Relaxed structures: In0.5625Ga0.4375As0.25P0.75/InP on InP(001)

Each layer is strained to the substrate's lattice, and an alloy is one quasirandom cell.

A superlattice of the two layers (As6Ga11In37P42), relaxed in r2SCAN:
96
Lattice="8.3226 0 0 0 8.3226 0 0 0 34.4151" pbc="T T T"
In 4.151 4.177 0.741
In 0.022 8.312 0.727
Ga 4.142 8.304 0.692
In 0.015 4.18 0.793
As 6.129 8.236 2.137
As 2.198 0.008 2.208
P 6.218 4.248 2.217
P 2.11 4.156 2.262
Ga 2.131 6.195 3.527
Ga 6.181 6.209 3.542
Ga 2.137 2.133 3.564
In 6.183 2.103 3.603
P 0.006 6.231 4.691
P 0.125 2.095 4.831
P 4.141 6.22 4.899
P 4.029 2.102 5.025
In 0.087 8.274 6.187
Ga 4.072 8.283 6.214
In 0.039 4.214 6.25
Ga 4.116 4.203 6.273
As 6.151 8.321 7.526
P 6.132 4.176 7.558
P 2.19 4.282 7.682
P 2.177 8.205 7.658
In 2.109 2.076 9.02
In 6.217 2.116 9.048
Ga 2.14 6.249 9.047
In 6.188 6.221 9.075
P 0.122 6.22 10.335
P 0.009 2.11 10.456
P 4.041 6.312 10.508
As 4.153 1.999 10.644
In 0.042 8.285 11.829
In 0.057 4.207 11.919
Ga 4.111 8.225 11.934
In 4.114 4.242 12.017
As 6.169 8.187 13.28
P 6.269 4.283 13.366
As 2.145 8.307 13.415
P 2.059 4.167 13.51
In 6.231 2.096 14.694
Ga 6.245 6.207 14.744
Ga 2.09 2.109 14.767
Ga 2.077 6.207 14.775
P 4.167 6.223 16.02
P 8.317 6.243 16.02
P 0.088 2.071 16.065
P 4.073 2.089 16.087
In 0.017 4.17 17.522
In 4.147 4.176 17.547
In 0.017 8.306 17.528
In 4.146 8.299 17.518
P 6.24 0 18.978
P 2.075 4.174 19.023
P 6.249 4.157 18.989
P 2.084 8.304 19.015
In 2.081 2.076 20.472
In 6.242 2.076 20.465
In 2.079 6.242 20.503
In 6.244 6.243 20.462
P 4.164 2.078 21.945
P 8.32 2.077 21.943
P 4.172 6.243 21.952
P 8.312 6.244 21.954
In 4.164 0.001 23.426
In 8.319 0.002 23.425
In 4.165 4.159 23.42
In 8.319 4.158 23.419
P 2.078 0 24.897
P 6.244 0.001 24.902
P 2.08 4.162 24.889
P 6.243 4.161 24.895
In 2.077 2.085 26.367
In 6.244 2.084 26.369
In 2.077 6.239 26.37
In 6.245 6.24 26.372
P 4.162 2.083 27.834
P 8.321 2.093 27.846
P 4.161 6.242 27.84
P 0 6.234 27.854
In 4.163 0.005 29.307
In 8.32 0.006 29.307
In 4.163 4.159 29.309
In 8.319 4.159 29.346
P 2.079 0.014 30.772
P 6.242 0.006 30.781
P 2.099 4.152 30.799
P 6.221 4.16 30.811
In 2.094 6.256 32.234
In 2.098 2.07 32.279
In 6.223 2.069 32.277
In 6.225 6.259 32.266
P 8.32 2.101 33.725
P 0.014 6.228 33.691
P 4.162 1.988 33.791
P 4.142 6.335 33.752
